Relaxed point defects in Co7Ga3 (C2/m)

Each is one defect in a periodic cell, named by the atoms that it adds and removes. Nearby atoms may have rearranged, and its site needn't be the most stable one. Unless it was free, the lattice is the bulk crystal's, which may come from another functional.

One interstitial Ne atom (Co56Ga24Ne, net moment 87.9 μB), relaxed in r2SCAN with the lattice free:
81
Lattice="1.3252 -8.0932 -4.8025 -1.2945 -8.0794 4.7876 -12.2543 0.0233 0.1711" pbc="T T T"
Co -5.73 -8.367 -4.511
Co -1.381 -8.09 -3.818
Ga -2.689 -10.115 -3.328
Ga -9.102 -8.15 -3.281
Ne -6.888 -7.208 -3.272
Ga -2.668 -6.055 -3.322
Co -4.056 -8.067 -2.786
Co -10.323 -10.141 -2.713
Co -10.271 -6.024 -2.745
Ga 0.644 -12.172 -2.38
Ga -5.415 -10.113 -2.359
Ga 0.648 -8.081 -2.372
Ga 0.639 -4.02 -2.376
Ga -5.212 -5.94 -2.178
Co -0.653 -10.118 -1.858
Co -0.643 -6.055 -1.85
Co -6.772 -12.109 -1.799
Co -6.814 -4.079 -1.824
Co -6.695 -8.232 -1.47
Ga -2.088 -12.123 -1.381
Ga -2.022 -8.1 -1.361
Ga -2.044 -4.02 -1.366
Ga -8.213 -10.119 -1.28
Ga -8.259 -5.998 -1.249
Co -3.412 -14.152 -0.894
Co -3.39 -10.09 -0.897
Co -3.422 -2.032 -0.89
Co -9.559 -12.086 -0.791
Co -9.509 -8.06 -0.823
Co -3.258 -6.075 -0.835
Co -9.58 -3.975 -0.753
Co -10.994 -14.148 -0.39
Co -4.733 -12.105 -0.433
Co -4.673 -8.064 -0.38
Co -4.698 -4.093 -0.418
Co -10.9 -10.061 -0.313
Co -10.886 -6.028 -0.313
Co -10.925 -1.973 -0.289
Co -0.029 -12.11 0
Co -6.029 -2.231 0.046
Co -6.026 -14.124 0.083
Co -6.055 -10.107 0.083
Co -6.138 -6.056 0.068
Co -12.238 -8.042 0.194
Co -12.242 -4.009 0.196
Co -1.351 -14.128 0.496
Co -1.348 -10.083 0.508
Co -1.296 -6.049 0.534
Co -1.38 -2.036 0.514
Co -7.42 -12.105 0.575
Co -7.486 -8.058 0.628
Co -7.496 -4.056 0.588
Co -9.197 -13.652 0.904
Co -2.686 -12.097 0.972
Co -2.659 -8.058 0.999
Co -2.701 -4.053 0.983
Co -8.813 -10.045 1.067
Co -8.844 -6.033 1.088
Co -8.837 -1.978 1.085
Ga -3.996 -10.062 1.456
Ga -10.175 -8.049 1.539
Ga -4.062 -6.064 1.451
Ga -10.316 -11.857 1.632
Ga -10.168 -4.008 1.581
Co -5.347 -12.066 1.933
Co -5.451 -8.076 1.947
Co -5.437 -4.043 1.952
Co -11.64 -9.986 2.094
Co -11.542 -6.024 2.062
Ga -6.76 -10.119 2.447
Ga -0.67 -8.019 2.429
Ga -6.766 -6.036 2.472
Co -1.971 -10.075 2.938
Co -8.09 -8.049 2.883
Co -2.07 -6.05 2.902
Ga -3.44 -8.077 3.404
Ga -9.502 -10.071 3.515
Ga -9.472 -6.06 3.521
Co -10.875 -8.048 4.001
Co -6.05 -8.104 4.369
Co -1.424 -8.081 4.781
